Relaxed surfaces of SrHfS3 (Pnma)

Miller indices refer to the conventional cell with roughly a = 7.1 Å, b = 9.7 Å, c = 6.7 Å. A slab's termination, or an adsorbate's site, needn't be the most stable one. Unless it was free, the lattice is the bulk crystal's, which may come from another functional.

A (100) slab (8 Hf, 24 S and 8 Sr atoms), relaxed in r2SCAN+rVV10:
40
Lattice="6.7031 0 0 0 9.7131 0 0 0 28.7853" pbc="T T F"
S 5.505 5.081 7.841
S 5.505 9.489 7.841
S 2.731 7.285 8.672
Sr 6.475 2.428 8.823
S 3.49 2.428 8.94
Hf 3.584 4.996 9.176
Hf 3.584 9.574 9.176
Sr 6.622 7.285 9.545
S 1.281 0.391 10.453
S 1.281 4.466 10.453
S 4.622 5.314 11.31
S 4.622 9.256 11.31
Sr 3.132 2.428 11.977
S 0.617 7.285 12.496
Hf 0.126 0.01 12.594
Hf 0.126 4.847 12.594
S 6.039 2.428 12.677
Sr 3.485 7.285 13.248
S 2.101 0.481 14.009
S 2.101 4.376 14.009
S 5.453 5.337 14.776
S 5.453 9.233 14.776
Sr 0.133 2.428 15.537
S 2.688 7.285 16.109
Hf 3.477 4.866 16.192
Hf 3.477 9.703 16.192
S 3.968 2.428 16.289
Sr 6.484 7.285 16.808
S 1.27 0.458 17.475
S 1.27 4.399 17.475
S 4.633 5.247 18.332
S 4.633 9.322 18.332
Sr 3.271 2.428 19.241
Hf 0.232 0.14 19.609
Hf 0.232 4.717 19.609
S 0.138 7.285 19.845
Sr 3.123 7.285 19.962
S 6.083 2.428 20.114
S 2.154 0.224 20.944
S 2.154 4.632 20.944

A (100) slab with CO added as an adsorbate (1 C, 8 Hf, 1 O, 24 S and 8 Sr atoms), relaxed in r2SCAN+rVV10 with the first 20 atoms held:
42
Lattice="6.7031 0 0 0 9.7131 0 0 0 28.7853" pbc="T T F"
S 5.505 5.081 6.591
S 5.505 9.489 6.591
S 2.731 7.285 7.422
Sr 6.475 2.428 7.573
S 3.49 2.428 7.69
Hf 3.584 4.996 7.926
Hf 3.584 9.574 7.926
Sr 6.622 7.285 8.295
S 1.281 0.391 9.203
S 1.281 4.466 9.203
S 4.622 5.314 10.06
S 4.622 9.256 10.06
Sr 3.132 2.428 10.727
S 0.617 7.285 11.246
Hf 0.126 0.01 11.344
Hf 0.126 4.847 11.344
S 6.039 2.428 11.427
Sr 3.485 7.285 11.998
S 2.101 0.481 12.759
S 2.101 4.376 12.759
S 5.434 5.33 13.519
S 5.462 9.225 13.523
Sr 0.145 2.45 14.289
Hf 3.49 0.001 14.927
S 2.697 7.292 14.882
S 3.98 2.431 15.028
Hf 3.446 4.862 14.957
Sr 6.488 7.254 15.543
S 1.289 0.472 16.22
S 1.276 4.397 16.242
S 4.641 5.224 17.093
S 4.659 9.337 17.066
Sr 3.262 2.425 17.964
Hf 0.253 0.134 18.348
Hf 0.204 4.728 18.443
S 0.16 7.304 18.565
Sr 3.121 7.302 18.614
S 6.082 2.399 18.86
S 2.173 0.222 19.689
S 2.182 4.647 19.725
C 5.916 4.949 20.601
O 5.591 5.015 21.677

A (100) slab with CO added as an adsorbate (1 C, 8 Hf, 1 O, 24 S and 8 Sr atoms), relaxed in r2SCAN+rVV10 with the first 20 atoms held:
42
Lattice="6.7031 0 0 0 9.7131 0 0 0 28.7853" pbc="T T F"
S 5.505 5.081 6.591
S 5.505 9.489 6.591
S 2.731 7.285 7.422
Sr 6.475 2.428 7.573
S 3.49 2.428 7.69
Hf 3.584 4.996 7.926
Hf 3.584 9.574 7.926
Sr 6.622 7.285 8.295
S 1.281 0.391 9.203
S 1.281 4.466 9.203
S 4.622 5.314 10.06
S 4.622 9.256 10.06
Sr 3.132 2.428 10.727
S 0.617 7.285 11.246
Hf 0.126 0.01 11.344
Hf 0.126 4.847 11.344
S 6.039 2.428 11.427
Sr 3.485 7.285 11.998
S 2.101 0.481 12.759
S 2.101 4.376 12.759
S 5.452 5.335 13.527
S 5.453 9.233 13.528
Sr 0.13 2.43 14.287
Hf 3.476 4.866 14.943
S 2.687 7.285 14.855
Hf 3.477 9.703 14.942
S 3.965 2.428 15.041
Sr 6.485 7.283 15.557
S 1.267 0.459 16.224
S 1.268 4.397 16.228
S 4.629 5.245 17.084
S 4.626 9.322 17.086
Sr 3.26 2.43 17.991
Hf 0.224 0.139 18.352
Hf 0.224 4.715 18.36
S 0.144 7.286 18.587
Sr 3.127 7.279 18.726
S 6.069 2.426 18.861
S 2.134 0.241 19.705
S 2.136 4.622 19.707
C 4.371 7.872 21.251
O 4.818 8.25 22.209
